Relaxed structures from a DFT study of Na on Zn's site at the coherent twin boundary on (111) in ZnSe (F-43m)

They can include metastable forms and reference structures, such as a clean host or a free molecule. Learned potentials proposed many of the starting structures, and made any amorphous part.

A guest at one site (NaSe120Zn119, charge -1), relaxed in r2SCAN:
240
Lattice="12.0207 -6.9402 0 0 13.8803 0 0 0 32.7394" pbc="T T T"
Zn 0.001 0 -0.002
Zn 4.006 0 -0.001
Zn 2.004 3.469 -0.002
Se 5.996 -3.463 2.439
Se 9.984 -3.451 2.393
Se 0.009 0.005 2.434
Se 3.998 0.005 2.434
Se 8.001 0.009 2.439
Se 2.004 3.459 2.434
Se 6.044 3.489 2.393
Se 10.031 3.477 2.439
Se -0.001 6.924 2.439
Se 4.008 6.924 2.439
Se 8.027 6.949 2.439
Se 2.004 10.371 2.393
Zn 11.98 -4.603 3.246
Zn 4.048 2.337 3.246
Zn 2.003 12.676 3.246
Zn 8.006 -4.615 3.259
Zn 10.003 -1.156 3.259
Zn 5.993 -1.147 3.275
Zn 8.023 2.325 3.259
Zn 2.004 5.763 3.275
Zn 6.025 5.785 3.259
Zn 10.035 5.793 3.275
Zn 0.006 9.24 3.259
Zn 4.001 9.24 3.259
Se 11.862 -4.535 5.637
Se 4.166 2.405 5.637
Se 2.004 12.54 5.637
Se 5.993 -1.147 5.723
Se 9.98 -1.129 5.706
Se 8.057 2.332 5.706
Se 12.015 2.267 5.706
Se 2.004 5.763 5.723
Se 6.048 5.811 5.706
Se 10.036 5.794 5.723
Se 4.013 9.207 5.706
Se 7.971 9.272 5.706
Zn 9.989 -5.747 6.511
Zn 7.995 -2.302 6.527
Zn 11.975 -2.308 6.512
Zn 6.039 1.193 6.512
Zn 10.018 1.157 6.539
Zn 4.053 4.633 6.512
Zn 8.034 4.638 6.527
Zn 2.004 8.074 6.527
Zn 6.011 8.096 6.539
Zn 0.018 11.524 6.512
Zn 3.99 11.524 6.512
Na 2.004 1.157 6.575
Se 10.021 -5.775 8.992
Se 8.01 -2.311 8.995
Se 12.015 -2.32 8.992
Se 6.008 1.166 8.992
Se 10.018 1.157 9.004
Se 4.014 4.62 8.992
Se 8.018 4.629 8.995
Se 2.004 8.092 8.995
Se 6.011 8.097 9.004
Se 0.01 11.565 8.992
Se 3.998 11.565 8.992
Se 2.004 1.157 9.241
Zn 8.021 -4.628 9.805
Zn 6 -1.151 9.794
Zn 10.022 -1.162 9.805
Zn 8.007 2.312 9.805
Zn 2.004 5.771 9.794
Zn 6.006 5.778 9.805
Zn 10.028 5.79 9.794
Zn 0.003 9.26 9.805
Zn 4.005 9.26 9.805
Zn 2.004 -1.158 9.866
Zn -0.001 2.314 9.866
Zn 4.009 2.314 9.866
Se 8.009 -4.62 12.272
Se 11.994 -4.611 12.33
Se 6.004 -1.153 12.264
Se 10.01 -1.155 12.272
Se 4.034 2.329 12.33
Se 8.019 2.32 12.272
Se 2.004 5.776 12.264
Se 6.019 5.785 12.272
Se 10.024 5.787 12.264
Se 0.003 9.246 12.272
Se 4.004 9.246 12.272
Se 2.004 12.693 12.33
Zn 6.003 -3.466 13.075
Zn 9.997 -3.458 13.111
Zn 0.004 0.002 13.091
Zn 4.004 0.002 13.091
Zn 8.007 0.005 13.075
Zn 2.004 3.466 13.091
Zn 6.031 3.482 13.111
Zn 10.025 3.474 13.075
Zn 0 6.932 13.075
Zn 4.008 6.931 13.075
Zn 8.022 6.945 13.075
Zn 2.004 10.386 13.111
Se 6.007 -3.469 15.541
Se 8.011 0.003 15.541
Se 10.021 3.471 15.541
Se 0 6.936 15.541
Se 4.008 6.936 15.541
Se 8.017 6.943 15.541
Se 10.006 -3.463 15.568
Se 4.009 -0.001 15.557
Se 2.004 3.473 15.557
Se 6.022 3.477 15.568
Se 12.019 6.939 15.557
Se 2.004 10.397 15.568
Zn 10.018 1.157 16.349
Zn 6.011 8.097 16.349
Zn 10.017 -5.782 16.361
Zn 8.002 -2.306 16.363
Zn 12.019 -2.313 16.361
Zn 2.004 1.157 16.36
Zn 6.012 1.158 16.361
Zn 4.009 4.627 16.361
Zn 8.026 4.634 16.363
Zn 2.004 8.083 16.363
Zn 0.001 11.566 16.361
Zn 4.007 11.566 16.361
Se 10.016 -5.783 18.82
Se 4.008 -2.315 18.82
Se 8.009 -2.311 18.821
Se 2.004 1.157 18.82
Se 6.012 1.157 18.82
Se 10.018 1.157 18.81
Se -0.001 4.628 18.82
Se 4.008 4.628 18.82
Se 8.019 4.63 18.821
Se 2.004 8.091 18.821
Se 6.011 8.097 18.81
Se 0 11.566 18.82
Zn 8.012 -4.626 19.629
Zn 2.004 -1.157 19.63
Zn 6.008 -1.155 19.635
Zn 10.016 -1.155 19.629
Zn 0 2.314 19.63
Zn 4.008 2.314 19.63
Zn 8.016 2.314 19.629
Zn 2.004 5.78 19.635
Zn 6.012 5.785 19.629
Zn 10.021 5.785 19.635
Zn 0 9.251 19.629
Zn 4.008 9.251 19.629
Se 8.013 -4.626 22.084
Se 2.004 -1.158 22.085
Se 6.01 -1.156 22.088
Se 10.017 -1.156 22.084
Se -0.001 2.314 22.085
Se 4.008 2.314 22.085
Se 8.015 2.314 22.084
Se 2.004 5.783 22.088
Se 6.011 5.784 22.084
Se 10.018 5.784 22.088
Se 0 9.253 22.084
Se 4.007 9.253 22.084
Zn 6.01 -3.471 22.907
Zn 10.016 -3.47 22.907
Zn 0.002 0.001 22.907
Zn 4.006 0.001 22.907
Zn 8.014 0.001 22.907
Zn 2.004 3.468 22.907
Zn 6.012 3.471 22.907
Zn 10.018 3.469 22.907
Zn -0.001 6.94 22.907
Zn 4.008 6.94 22.907
Zn 8.014 6.941 22.907
Zn 2.004 10.409 22.907
Se 6.01 -3.471 25.363
Se 10.016 -3.47 25.364
Se 0.002 0.001 25.362
Se 4.005 0.001 25.362
Se 8.014 0.001 25.363
Se 2.003 3.468 25.362
Se 6.011 3.471 25.364
Se 10.018 3.469 25.363
Se -0.001 6.94 25.363
Se 4.008 6.94 25.363
Se 8.013 6.941 25.363
Se 2.003 10.409 25.364
Zn 8.013 -4.627 26.188
Zn 2.003 -1.157 26.186
Zn 6.009 -1.156 26.181
Zn 10.017 -1.156 26.188
Zn 0 2.314 26.186
Zn 4.007 2.314 26.186
Zn 8.015 2.313 26.188
Zn 2.004 5.782 26.181
Zn 6.011 5.784 26.188
Zn 10.019 5.784 26.181
Zn 0 9.253 26.188
Zn 4.007 9.253 26.188
Se 8.012 -4.626 28.634
Se 2.003 -1.156 28.632
Se 6.006 -1.154 28.625
Se 10.016 -1.156 28.634
Se 0 2.313 28.632
Se 4.006 2.313 28.632
Se 8.015 2.314 28.634
Se 2.003 5.779 28.625
Se 6.011 5.785 28.634
Se 10.021 5.786 28.625
Se 0 9.252 28.634
Se 4.007 9.252 28.634
Zn 10.017 -5.784 29.456
Zn 4.007 -2.313 29.456
Zn 8.007 -2.31 29.45
Zn 2.003 1.157 29.46
Zn 6.01 1.156 29.456
Zn 10.017 1.157 29.464
Zn 0 4.627 29.456
Zn 4.007 4.627 29.456
Zn 8.02 4.631 29.45
Zn 2.003 8.089 29.45
Zn 6.01 8.097 29.464
Zn 0 11.567 29.455
Se 10.02 -5.781 31.897
Se 4.004 -2.313 31.897
Se 7.997 -2.304 31.891
Se 2.004 1.156 31.902
Se 6.008 1.159 31.897
Se 10.017 1.157 31.91
Se -0.001 4.623 31.897
Se 4.008 4.623 31.897
Se 8.031 4.636 31.891
Se 2.003 8.077 31.891
Se 6.01 8.097 31.91
Se 0.003 11.568 31.897
Zn 10 -3.46 32.703
Zn 8.007 0.005 32.735
Zn 12.019 -0.009 32.735
Zn 6.028 3.48 32.703
Zn 10.025 3.473 32.735
Zn 4.008 6.932 32.735
Zn 8.02 6.945 32.735
Zn 2.004 10.39 32.703
Zn 6.002 10.413 32.735

A guest at one site (NaSe120Zn119, charge -1), relaxed in r2SCAN:
240
Lattice="12.0207 -6.9402 0 0 13.8803 0 0 0 32.7394" pbc="T T T"
Se 10.011 -3.464 2.427
Se 0.003 0.001 2.433
Se 4.007 0.005 2.438
Se 8.011 0.001 2.433
Se 12.012 0.002 2.427
Se 2.008 3.467 2.439
Se 6.005 3.467 2.439
Se 10.024 3.476 2.427
Se 4.007 6.936 2.433
Se 8.022 6.942 2.427
Se 2.006 10.401 2.427
Se 6.008 10.401 2.427
Zn 8.014 -4.627 3.26
Zn 12.014 -4.619 3.25
Zn 6.007 -1.167 3.25
Zn 10.012 -1.154 3.266
Zn 4.007 2.313 3.307
Zn 8.021 2.321 3.25
Zn 1.993 5.785 3.25
Zn 6.021 5.785 3.25
Zn 10.022 5.786 3.266
Zn 4.007 9.248 3.266
Zn 0 9.253 3.26
Zn 2.007 12.714 3.25
Se 8.014 -4.627 5.7
Se 12.003 -4.616 5.685
Se 6.009 -1.178 5.685
Se 10.013 -1.154 5.709
Se 4.007 2.313 5.743
Se 8.031 2.324 5.685
Se 1.985 5.793 5.685
Se 6.029 5.793 5.685
Se 10.022 5.786 5.709
Se 4.007 9.248 5.709
Se 0 9.253 5.7
Se 2.005 12.703 5.685
Zn 10.017 -5.78 6.54
Zn 8.011 -2.316 6.54
Zn 12.019 -2.313 6.544
Zn 1.966 1.135 6.525
Zn 6.048 1.135 6.525
Zn 10.018 1.16 6.54
Zn 8.016 4.627 6.544
Zn 4.007 4.67 6.525
Zn 2 8.095 6.54
Zn 6.014 8.095 6.54
Zn 0.004 11.564 6.54
Zn 4.007 11.564 6.544
Se 1.824 1.053 8.918
Se 6.191 1.052 8.917
Se 4.007 4.834 8.918
Se 4.007 -2.299 8.996
Se 8.048 -2.345 8.992
Se 10.062 1.143 8.992
Se 0.013 4.619 8.997
Se 8.002 4.619 8.996
Se 11.987 4.595 8.992
Se 1.993 8.142 8.992
Se 6.021 8.142 8.992
Se 9.973 8.083 8.992
Zn 11.989 -4.654 9.795
Zn 8.014 -4.627 9.825
Zn 6.05 -1.172 9.795
Zn 10.033 -1.166 9.803
Na 4.007 2.313 9.796
Zn 8.046 2.286 9.795
Zn 2.011 5.825 9.795
Zn 6.003 5.825 9.795
Zn 10.002 5.774 9.803
Zn 0 9.253 9.826
Zn 4.007 9.271 9.803
Zn 1.964 12.709 9.795
Se 8.014 -4.627 12.282
Se 2.012 -1.158 12.266
Se 6.002 -1.158 12.266
Se 10.015 -1.155 12.266
Se 0.003 2.321 12.266
Se 8.011 2.321 12.266
Se 1.998 5.777 12.267
Se 6.016 5.777 12.266
Se 10.02 5.785 12.266
Se 0 9.253 12.282
Se 4.007 9.25 12.266
Se 4.007 2.313 12.475
Zn 6.007 -3.464 13.078
Zn 10.025 -3.471 13.078
Zn 0.01 0.005 13.066
Zn 4.007 0.007 13.129
Zn 8.004 0.006 13.066
Zn 2.01 3.466 13.129
Zn 6.004 3.466 13.129
Zn 10.01 3.47 13.078
Zn 0.004 6.933 13.078
Zn 4.007 6.928 13.066
Zn 8.01 6.933 13.078
Zn 2.007 10.417 13.078
Se 10.013 -3.465 15.545
Se 0.005 0.003 15.537
Se 8.009 0.003 15.537
Se 12.014 0.001 15.545
Se 10.022 3.476 15.545
Se 4.007 6.935 15.537
Se 8.021 6.941 15.545
Se 2.006 10.404 15.545
Se 6.008 10.404 15.545
Se 4.007 -0.028 15.594
Se 1.98 3.484 15.594
Se 6.034 3.484 15.594
Zn 10.024 -5.78 16.348
Zn 8.007 -2.31 16.348
Zn 10.011 1.161 16.348
Zn 2.003 8.089 16.348
Zn 6.011 8.089 16.348
Zn 0.007 11.57 16.348
Zn 12.003 -2.303 16.38
Zn 2.007 1.159 16.36
Zn 6.007 1.158 16.36
Zn 4.007 4.623 16.36
Zn 8.031 4.637 16.38
Zn 4.007 11.547 16.38
Se 10.02 -5.781 18.813
Se 8.011 -2.312 18.813
Se 12.011 -2.308 18.838
Se 2.002 1.156 18.826
Se 6.012 1.156 18.826
Se 10.015 1.159 18.813
Se 4.007 4.629 18.826
Se 8.024 4.633 18.837
Se 2.003 8.094 18.813
Se 6.011 8.094 18.813
Se 0.003 11.568 18.813
Se 4.007 11.555 18.837
Zn 8.014 -4.627 19.622
Zn 2.004 -1.158 19.632
Zn 6.01 -1.158 19.632
Zn 10.007 -1.151 19.634
Zn -0.001 2.314 19.632
Zn 4.007 2.313 19.63
Zn 8.014 2.314 19.632
Zn 2.002 5.784 19.632
Zn 6.012 5.784 19.632
Zn 10.028 5.789 19.634
Zn 4.007 9.242 19.634
Zn 0 9.254 19.622
Se 8.014 -4.627 22.083
Se 2.003 -1.158 22.091
Se 6.011 -1.158 22.091
Se 10.013 -1.154 22.092
Se -0.001 2.314 22.091
Se 4.007 2.313 22.09
Se 8.015 2.314 22.091
Se 2.003 5.784 22.091
Se 6.011 5.784 22.091
Se 10.021 5.786 22.092
Se 4.007 9.249 22.092
Se 0 9.254 22.083
Zn 10.016 -3.469 22.906
Zn 0.002 0.001 22.912
Zn 4.007 0 22.907
Zn 8.011 0.002 22.912
Zn 12.019 0.001 22.906
Zn 2.003 3.47 22.907
Zn 6.011 3.47 22.907
Zn 10.019 3.471 22.906
Zn 4.007 6.937 22.912
Zn 8.015 6.941 22.906
Zn 2.003 10.409 22.906
Zn 6.011 10.409 22.906
Se 6.01 -3.47 25.367
Se 10.017 -3.47 25.367
Se 0 0 25.371
Se 4.007 0 25.368
Se 8.013 0 25.371
Se 2.004 3.47 25.368
Se 6.01 3.47 25.368
Se 10.018 3.47 25.367
Se 0 6.941 25.367
Se 4.007 6.94 25.371
Se 8.014 6.941 25.367
Se 2.003 10.41 25.367
Zn 8.014 -4.627 26.186
Zn 2.004 -1.157 26.187
Zn 6.009 -1.157 26.187
Zn 10.018 -1.157 26.187
Zn 0 2.314 26.187
Zn 4.007 2.313 26.187
Zn 8.014 2.314 26.187
Zn 2.003 5.783 26.187
Zn 6.011 5.783 26.187
Zn 10.017 5.783 26.187
Zn 0 9.254 26.186
Zn 4.007 9.254 26.187
Se 8.014 -4.627 28.636
Se 2.004 -1.156 28.636
Se 6.009 -1.156 28.636
Se 10.018 -1.157 28.636
Se 0.001 2.314 28.636
Se 4.007 2.313 28.637
Se 8.013 2.314 28.636
Se 2.003 5.783 28.636
Se 6.01 5.783 28.636
Se 10.016 5.783 28.636
Se 0 9.253 28.636
Se 4.007 9.255 28.636
Zn 10.018 -5.783 29.455
Zn 4.007 -2.313 29.459
Zn 8.013 -2.313 29.455
Zn 2.004 1.157 29.459
Zn 6.01 1.157 29.459
Zn 10.016 1.157 29.455
Zn 0.001 4.626 29.459
Zn 4.007 4.626 29.459
Zn 8.013 4.626 29.459
Zn 2.004 8.096 29.455
Zn 6.01 8.096 29.455
Zn 0 11.567 29.455
Se 10.019 -5.782 31.901
Se 4.007 -2.311 31.906
Se 8.011 -2.312 31.901
Se 2.004 1.157 31.905
Se 6.01 1.157 31.905
Se 10.015 1.158 31.901
Se 0.002 4.625 31.906
Se 4.007 4.626 31.905
Se 8.012 4.625 31.906
Se 2.003 8.094 31.901
Se 6.011 8.094 31.901
Se 0.003 11.568 31.901
Zn 10.015 -3.467 32.724
Zn 0 0 32.73
Zn 4.007 0.003 32.735
Zn 8.014 0 32.73
Zn 12.017 0.001 32.724
Zn 2.006 3.468 32.736
Zn 6.008 3.468 32.735
Zn 10.02 3.473 32.724
Zn 4.007 6.94 32.73
Zn 8.017 6.941 32.724
Zn 2.005 10.407 32.724
Zn 6.009 10.407 32.724

A guest at one site (NaSe120Zn119, charge -1), relaxed in r2SCAN:
240
Lattice="12.0207 -6.9402 0 0 13.8803 0 0 0 32.7394" pbc="T T T"
Zn 0.017 0.01 0
Zn 7.997 0.01 0.001
Zn 4.007 6.921 0.001
Se 9.976 -3.453 2.436
Se 4.007 -0.189 2.364
Se 0.015 0.009 2.448
Se 7.999 0.009 2.449
Se 11.985 0.027 2.436
Se 10.059 3.488 2.436
Se 1.842 3.564 2.365
Se 6.172 3.564 2.365
Se 4.007 6.923 2.448
Se 8.05 6.967 2.436
Se 1.998 10.366 2.436
Se 6.016 10.366 2.436
Zn 11.993 -4.595 3.236
Zn 5.998 -1.197 3.236
Zn 8.043 2.346 3.235
Zn 1.962 5.792 3.236
Zn 6.052 5.792 3.235
Zn 2.017 12.684 3.236
Zn 8.014 -4.627 3.261
Zn 9.999 -1.146 3.253
Na 4.007 2.312 3.279
Zn 10.036 5.794 3.253
Zn 4.007 9.232 3.253
Zn 0.001 9.253 3.261
Se 8.014 -4.627 5.719
Se 2.001 -1.15 5.71
Se 6.013 -1.15 5.71
Se 10.019 -1.157 5.716
Se 0.004 2.308 5.71
Se 8.01 2.308 5.71
Se 2.01 5.783 5.71
Se 6.004 5.783 5.71
Se 10.016 5.783 5.716
Se 0 9.254 5.72
Se 4.007 9.255 5.716
Se 4.007 2.314 5.942
Zn 10.025 -5.779 6.525
Zn 4.007 -2.302 6.522
Zn 8.007 -2.309 6.525
Zn 10.01 1.161 6.525
Zn 0.01 4.622 6.522
Zn 8.005 4.621 6.522
Zn 2.004 8.088 6.525
Zn 6.011 8.088 6.525
Zn 0.008 11.572 6.525
Zn 2.006 1.158 6.584
Zn 6.009 1.158 6.584
Zn 4.007 4.625 6.584
Se 4.007 -2.311 9
Se 8.016 -2.315 8.999
Se 10.02 1.156 8.999
Se 0.003 4.626 9
Se 8.012 4.626 9
Se 12.019 4.625 8.999
Se 2.003 8.1 8.999
Se 6.011 8.1 8.999
Se 10.015 8.096 8.999
Se 1.981 1.144 9.053
Se 6.033 1.144 9.053
Se 4.007 4.653 9.053
Zn 8.014 -4.627 9.808
Zn 12.008 -4.624 9.829
Zn 6.014 -1.169 9.829
Zn 10.02 -1.158 9.806
Zn 4.007 2.313 9.796
Zn 8.027 2.316 9.829
Zn 1.995 5.793 9.829
Zn 6.02 5.793 9.829
Zn 10.015 5.782 9.806
Zn 0 9.254 9.808
Zn 4.007 9.256 9.806
Zn 2 12.711 9.829
Se 8.014 -4.627 12.272
Se 12.015 -4.622 12.288
Se 6.01 -1.164 12.288
Se 10.015 -1.155 12.271
Se 4.007 2.313 12.273
Se 8.02 2.318 12.288
Se 1.997 5.787 12.288
Se 6.018 5.787 12.288
Se 10.02 5.785 12.271
Se 0 9.254 12.272
Se 4.007 9.251 12.271
Se 2.005 12.716 12.288
Zn 10.012 -3.466 13.089
Zn 0.001 0 13.085
Zn 4.007 0.004 13.086
Zn 8.013 0 13.085
Zn 12.014 0.003 13.089
Zn 2.007 3.468 13.086
Zn 6.008 3.468 13.086
Zn 10.023 3.475 13.089
Zn 4.007 6.939 13.085
Zn 8.021 6.943 13.089
Zn 2.005 10.403 13.089
Zn 6.01 10.403 13.089
Se 10.015 -3.468 15.547
Se 0 0 15.545
Se 4.007 0 15.546
Se 8.014 0 15.545
Se 12.018 0.001 15.547
Se 2.003 3.47 15.546
Se 6.011 3.47 15.546
Se 10.02 3.472 15.547
Se 4.007 6.94 15.545
Se 8.017 6.942 15.547
Se 2.004 10.407 15.547
Se 6.01 10.407 15.547
Zn 10.019 -5.782 16.36
Zn 4.007 -2.314 16.357
Zn 8.012 -2.312 16.36
Zn 2.004 1.157 16.359
Zn 6.01 1.157 16.359
Zn 10.016 1.158 16.36
Zn 0 4.627 16.357
Zn 4.007 4.626 16.358
Zn 8.015 4.627 16.357
Zn 2.003 8.095 16.36
Zn 6.011 8.095 16.36
Zn 0.002 11.568 16.36
Se 10.018 -5.783 18.814
Se 4.007 -2.314 18.812
Se 8.013 -2.313 18.814
Se 2.003 1.157 18.813
Se 6.011 1.157 18.813
Se 10.017 1.157 18.814
Se 0 4.627 18.812
Se 4.007 4.627 18.813
Se 8.014 4.627 18.812
Se 2.004 8.096 18.814
Se 6.011 8.096 18.814
Se 0.001 11.567 18.814
Zn 8.014 -4.627 19.63
Zn 2.005 -1.157 19.63
Zn 6.009 -1.157 19.63
Zn 10.017 -1.157 19.63
Zn 0 2.314 19.63
Zn 4.007 2.313 19.629
Zn 8.014 2.314 19.63
Zn 2.003 5.783 19.63
Zn 6.011 5.783 19.63
Zn 10.017 5.783 19.63
Zn 0 9.253 19.63
Zn 4.007 9.254 19.63
Se 8.014 -4.627 22.08
Se 2.005 -1.158 22.079
Se 6.009 -1.158 22.079
Se 10.017 -1.157 22.08
Se 0 2.315 22.079
Se 4.007 2.313 22.08
Se 8.014 2.315 22.079
Se 2.002 5.783 22.079
Se 6.012 5.783 22.079
Se 10.017 5.783 22.08
Se 0 9.253 22.08
Se 4.007 9.254 22.08
Zn 6.011 -3.471 22.908
Zn 10.016 -3.47 22.908
Zn 0.001 0.001 22.901
Zn 4.007 0 22.907
Zn 8.012 0.001 22.901
Zn 2.004 3.47 22.907
Zn 6.01 3.47 22.907
Zn 10.018 3.47 22.908
Zn 0 6.941 22.908
Zn 4.007 6.938 22.901
Zn 8.014 6.941 22.908
Zn 2.003 10.409 22.908
Se 6.011 -3.472 25.361
Se 10.016 -3.47 25.361
Se 0.004 0.002 25.352
Se 4.007 0.001 25.359
Se 8.01 0.002 25.352
Se 2.004 3.47 25.359
Se 6.01 3.47 25.359
Se 10.019 3.47 25.361
Se -0.001 6.941 25.361
Se 4.007 6.935 25.352
Se 8.015 6.941 25.361
Se 2.003 10.409 25.361
Zn 8.014 -4.627 26.193
Zn 2.004 -1.156 26.185
Zn 6.01 -1.156 26.185
Zn 10.011 -1.153 26.179
Zn 0 2.313 26.185
Zn 4.007 2.313 26.19
Zn 8.014 2.313 26.185
Zn 2.004 5.783 26.185
Zn 6.01 5.783 26.185
Zn 10.024 5.787 26.179
Zn 4.007 9.246 26.179
Zn 0 9.253 26.193
Se 8.014 -4.627 28.637
Se 2.007 -1.156 28.625
Se 6.007 -1.156 28.625
Se 10 -1.147 28.619
Se 0.002 2.315 28.625
Se 4.007 2.313 28.631
Se 8.012 2.315 28.625
Se 2.003 5.78 28.625
Se 6.011 5.78 28.625
Se 10.035 5.793 28.619
Se 4.007 9.233 28.619
Se 0 9.253 28.637
Zn 12.004 -2.303 29.43
Zn 8.031 4.637 29.43
Zn 4.007 11.547 29.43
Zn 10.024 -5.778 29.463
Zn 8.006 -2.311 29.463
Zn 2.004 1.157 29.466
Zn 6.01 1.157 29.467
Zn 10.011 1.162 29.463
Zn 4.007 4.626 29.467
Zn 2.002 8.089 29.463
Zn 6.012 8.089 29.463
Zn 0.008 11.569 29.463
Se 10.03 -5.774 31.906
Se 8 -2.307 31.906
Se 11.986 -2.293 31.86
Se 2.013 1.162 31.902
Se 6.002 1.162 31.902
Se 10.005 1.166 31.906
Se 4.007 4.616 31.902
Se 8.049 4.647 31.86
Se 2.002 8.082 31.906
Se 6.012 8.082 31.906
Se 4.007 11.527 31.86
Se 0.014 11.573 31.906
Zn 10.009 -3.458 32.728
Zn 4.007 -0.049 32.713
Zn 12.007 0.001 32.728
Zn 1.961 3.495 32.714
Zn 6.053 3.495 32.714
Zn 10.026 3.482 32.728
Zn 8.028 6.941 32.728
Zn 2.01 10.397 32.728
Zn 6.004 10.397 32.728
